Relaxed point defects in Co2TiSi (Fm-3m)

Each is one defect in a periodic cell, named by the atoms that it adds and removes. Nearby atoms may have rearranged, and its site needn't be the most stable one. Unless it was free, the lattice is the bulk crystal's, which may come from another functional.

Cu in place of one Co atom (Co31CuSi16Ti16, net moment 30.2 μB), relaxed in r2SCAN:
64
Lattice="-5.714 5.714 -5.714 5.714 5.714 -5.714 5.714 -5.714 -5.714" pbc="T T T"
Co 4.288 4.286 -15.712
Ti 5.718 2.858 -14.284
Ti 2.859 5.716 -14.283
Si 5.709 5.707 -14.274
Co 4.291 1.43 -12.857
Co 7.146 1.431 -12.855
Co 1.432 4.289 -12.857
Co 4.288 4.286 -12.854
Co 1.432 7.145 -12.855
Ti 5.719 0.002 -11.426
Si 8.572 0.002 -11.426
Ti 2.867 2.865 -11.432
Si 5.72 2.859 -11.426
Ti 0.004 5.718 -11.426
Si 2.861 5.718 -11.426
Si 0.004 8.571 -11.426
Co 4.291 -1.428 -9.998
Co 7.146 -1.426 -9.998
Cu 1.433 1.431 -9.998
Co 4.304 1.43 -9.998
Co 7.146 1.431 -9.998
Co 9.988 1.431 -9.998
Co -1.426 4.289 -9.998
Co 1.432 4.302 -9.999
Co 4.291 4.289 -9.998
Co -1.424 7.145 -9.998
Co 1.433 7.145 -9.998
Co 1.432 9.987 -9.998
Ti 5.718 -2.855 -8.571
Ti 2.867 -0.003 -8.564
Si 5.72 0.003 -8.57
Si -2.856 2.859 -8.57
Ti -0.001 2.865 -8.564
Si 2.871 2.868 -8.56
Ti 5.719 2.859 -8.57
Ti -2.853 5.716 -8.571
Si 0.005 5.718 -8.57
Ti 2.861 5.717 -8.57
Si -2.853 8.573 -8.572
Co 4.288 -4.283 -7.142
Co 1.432 -1.428 -7.14
Co 4.288 -1.425 -7.143
Co -1.426 1.431 -7.14
Co 1.432 1.43 -7.127
Co 4.291 1.431 -7.14
Co -4.281 4.286 -7.142
Co -1.423 4.286 -7.143
Co 1.433 4.289 -7.14
Co 4.291 4.289 -7.14
Ti 2.859 -2.855 -5.713
Si 5.709 -2.845 -5.721
Ti 0.004 0.002 -5.711
Si 2.861 0.003 -5.71
Ti -2.853 2.858 -5.712
Si 0.005 2.859 -5.71
Ti 2.861 2.859 -5.711
Si -2.843 5.707 -5.722
Ti 5.713 5.711 -5.718
Co 1.432 -1.426 -4.284
Co -1.424 1.431 -4.284
Co 1.433 1.431 -4.284
Si 0.004 0.003 -2.858
Si -2.853 2.857 -2.856
Co 1.432 1.431 -1.441

Cu in place of one Ti atom (Co32CuSi16Ti15, net moment 29.1 μB), relaxed in r2SCAN:
64
Lattice="-5.714 5.714 -5.714 5.714 5.714 -5.714 5.714 -5.714 -5.714" pbc="T T T"
Co 4.287 4.287 -12.857
Ti 2.848 2.848 -11.428
Si 5.714 2.857 -11.428
Si 2.857 5.714 -11.428
Co 1.445 1.445 -9.983
Co 4.285 1.427 -10.001
Co 7.143 1.427 -10.001
Co 1.427 4.285 -10.001
Co 4.287 4.287 -9.999
Co 1.427 7.143 -10.001
Si 0 0 -8.597
Ti 2.848 0 -8.58
Si 5.714 0 -8.571
Ti 8.58 0 -8.58
Ti 0 2.848 -8.58
Si 2.857 2.857 -8.571
Ti 5.714 2.866 -8.562
Si 0 5.714 -8.571
Ti 2.866 5.714 -8.562
Ti 0 8.58 -8.58
Co 4.269 4.269 -7.159
Co 1.427 -1.427 -7.143
Co 4.287 -1.429 -7.141
Co 7.141 -1.429 -7.141
Co -1.427 1.427 -7.143
Co 1.427 1.427 -7.143
Co 4.287 1.429 -7.141
Co 7.141 1.429 -7.141
Co -1.429 4.287 -7.141
Co 1.429 4.287 -7.141
Co -1.429 7.141 -7.141
Co 1.429 7.141 -7.141
Ti 2.866 -2.866 -5.714
Si 5.714 -2.883 -5.714
Ti 0 0 -5.714
Si 2.857 0 -5.714
Ti 5.714 0 -5.714
Ti -2.866 2.866 -5.714
Si 0 2.857 -5.714
Ti 2.866 2.866 -5.714
Si 5.714 2.883 -5.714
Si -2.883 5.714 -5.714
Ti 0 5.714 -5.714
Si 2.883 5.714 -5.714
Co 4.269 -4.269 -4.269
Co 1.427 -1.427 -4.285
Co 4.287 -1.429 -4.287
Co -1.427 1.427 -4.285
Co 1.427 1.427 -4.285
Co 4.287 1.429 -4.287
Co -4.269 4.269 -4.269
Co -1.429 4.287 -4.287
Co 1.429 4.287 -4.287
Co 4.269 4.269 -4.269
Si 2.857 -2.857 -2.857
Si -2.857 2.857 -2.857
Si 2.857 2.857 -2.857
Si 0 0 -2.831
Ti 2.848 0 -2.848
Ti 0 2.848 -2.848
Co 1.445 -1.445 -1.445
Co -1.445 1.445 -1.445
Co 1.445 1.445 -1.445
Cu 0 0 0

Cu in place of one Si atom (Co32CuSi15Ti16, net moment 29 μB), relaxed in r2SCAN:
64
Lattice="-5.714 5.714 -5.714 5.714 5.714 -5.714 5.714 -5.714 -5.714" pbc="T T T"
Co 4.286 4.284 -15.707
Si 2.861 2.859 -14.284
Ti 5.718 2.859 -14.284
Ti 2.861 5.716 -14.284
Co 1.436 1.434 -12.86
Co 4.286 1.434 -12.86
Co 7.15 1.436 -12.858
Co 1.436 4.284 -12.86
Co 4.286 4.284 -12.86
Co 1.437 7.148 -12.858
Ti 0.004 0.002 -11.426
Si 2.861 0.001 -11.428
Ti 5.718 0.002 -11.427
Si 8.575 0.003 -11.426
Si 0.003 2.859 -11.428
Ti 2.861 2.859 -11.38
Si 5.719 2.859 -11.428
Ti 0.004 5.716 -11.427
Si 2.861 5.717 -11.428
Si 0.005 8.573 -11.426
Co 1.436 -1.431 -9.995
Co 4.286 -1.431 -9.995
Co 7.15 -1.43 -9.993
Co -1.43 1.434 -9.995
Co 1.393 1.391 -10.037
Co 4.329 1.391 -10.037
Co 7.151 1.434 -9.995
Co -1.43 4.284 -9.995
Co 1.393 4.327 -10.037
Co 4.329 4.327 -10.037
Co -1.428 7.148 -9.993
Co 1.436 7.15 -9.995
Si 2.861 -2.855 -8.57
Ti 5.718 -2.855 -8.57
Si 0.003 0.001 -8.57
Ti 2.861 0.049 -8.569
Si 5.719 0.001 -8.57
Si -2.853 2.859 -8.57
Ti 0.051 2.859 -8.57
Cu 2.861 2.859 -8.569
Ti 5.671 2.859 -8.569
Ti -2.853 5.716 -8.57
Si 0.003 5.717 -8.57
Ti 2.861 5.669 -8.569
Co 4.286 -4.278 -7.144
Co 1.436 -1.431 -7.144
Co 4.286 -1.431 -7.144
Co -1.43 1.434 -7.144
Co 1.393 1.391 -7.102
Co 4.329 1.391 -7.102
Co -4.277 4.284 -7.144
Co -1.43 4.284 -7.144
Co 1.393 4.327 -7.102
Co 4.329 4.327 -7.102
Ti 2.861 2.859 -5.76
Ti 2.861 -2.855 -5.713
Ti 0.004 0.002 -5.713
Si 2.861 0.001 -5.712
Ti -2.853 2.859 -5.713
Si 0.003 2.859 -5.712
Co 1.437 -1.43 -4.281
Co -1.428 1.436 -4.281
Co 1.436 1.434 -4.279
Si 0.005 0.003 -2.856
